Computed properties of Ti2TaVN2 (P4mm)

This crystal was modelled from TiVN (P4/nmm; itself a constructed crystal) by replacing 50% of the V by Ta in an ordered pattern.

How was it computed?
Structure relaxed by r2SCAN in the program VASP. Relaxed separately: PBEsol (VASP) and the machine-learned potential PET-OMat-S.

Computing times, on virtual CPUs of a shared Intel Xeon server
Method | k-points | One run
r2SCAN (VASP) | 13×13×5 | not given
PBEsol (VASP) | 13×13×5 | not given
MS1 (VASP) | 13×13×5 | not given
r2SCAN+rVV10 (VASP) | 13×13×5 | not given
HSE06 (VASP) | 10×10×4 | not given
PET-OMat-S | n/a | under 1 s on 1 CPU
PBEsol+DMFT (w2dynamics) | 14×14×6 | 13 min on 8 CPUs
One run is the wall time to compute the 6-atom cell from scratch, at fixed geometry with those k-points, plus any analysis of its bands, orbitals and charges, which differs between methods. HSE06 (VASP) takes its exact exchange from every second k-point along each axis. DMFT's k-points and times are for primitive cells, which can have fewer atoms, and one run covers its bands and all the iterations of its loop.

Optical values are for the mean permittivity over polarisations, from direct transitions, broadened by 0.1 eV or more, and lack excitons, local fields and phonons. They have a k-mesh of their own (22×22×8), which can leave them a few per cent off. Free electrons have Gaussian fillings of 0.2 eV here, and an assumed damping of 0.1 eV. In tests on known metals, the reflectance of orange or red light was typically 5 points off, but up to 30 in coloured ones such as copper and gold. In tests on known crystals, the index and extinction at 193 nm were typically 0.1 off, and at times 0.6.

What does the calculation predict?
Formation energy (eV/atom): r2SCAN gives −1.287, PBEsol gives −1.273, PET-OMat-S gives −1.151
Volume per atom (Å³): r2SCAN gives 11.94, PBEsol gives 11.68, PET-OMat-S gives 12.10
Reflectance at 589 nm (%): r2SCAN gives 53.6, PBEsol gives 53.7
Refractive index at 589 nm: r2SCAN gives 2.84, PBEsol gives 2.87
Extinction coefficient at 193 nm: r2SCAN gives 2.30, PBEsol gives 2.24
Bulk modulus (GPa): PBEsol gives 239, PET-OMat-S gives 207

It has no band gap in r2SCAN, and the states at the Fermi level are mainly Ti d and V d. It has none in HSE06 either. In GPAW, PBEsol gives an extinction coefficient at 193 nm of 2.03 (while in VASP it gives 2.24). Dynamical mean-field theory (PBEsol+DMFT in w2dynamics; U = 4.6 eV and J = 0.57 eV on Ti d; U = 5.8 eV and J = 0.64 eV on V d; a static U of 6 eV on N p) describes the paramagnet at 600 K. Such results depend on U and J, and some true Mott insulators stay metals. The paramagnet is a Fermi liquid. It has a mass enhancement of 1.2 and no large unscreened d moment.

What is known of its stability?
At 0 K, PET-OMat-S finds no imaginary vibration in a supercell of 24 atoms.

Where are the atoms?
data_Ti2TaVN2
_symmetry_space_group_name_H-M 'P4mm'
_symmetry_Int_Tables_number 99
_cell_length_a 3.096
_cell_length_b 3.096
_cell_length_c 7.473
_cell_angle_alpha 90
_cell_angle_beta 90
_cell_angle_gamma 90
loop_
_atom_site_label
_atom_site_fract_x
_atom_site_fract_y
_atom_site_fract_z
N1 0.5 0.5 0.8648
N2 0 0 0.1405
Ti1 0.5 0.5 0.1403
Ti2 0 0 0.8714
Ta1 0.5 0.5 0.585
V1 0 0 0.3981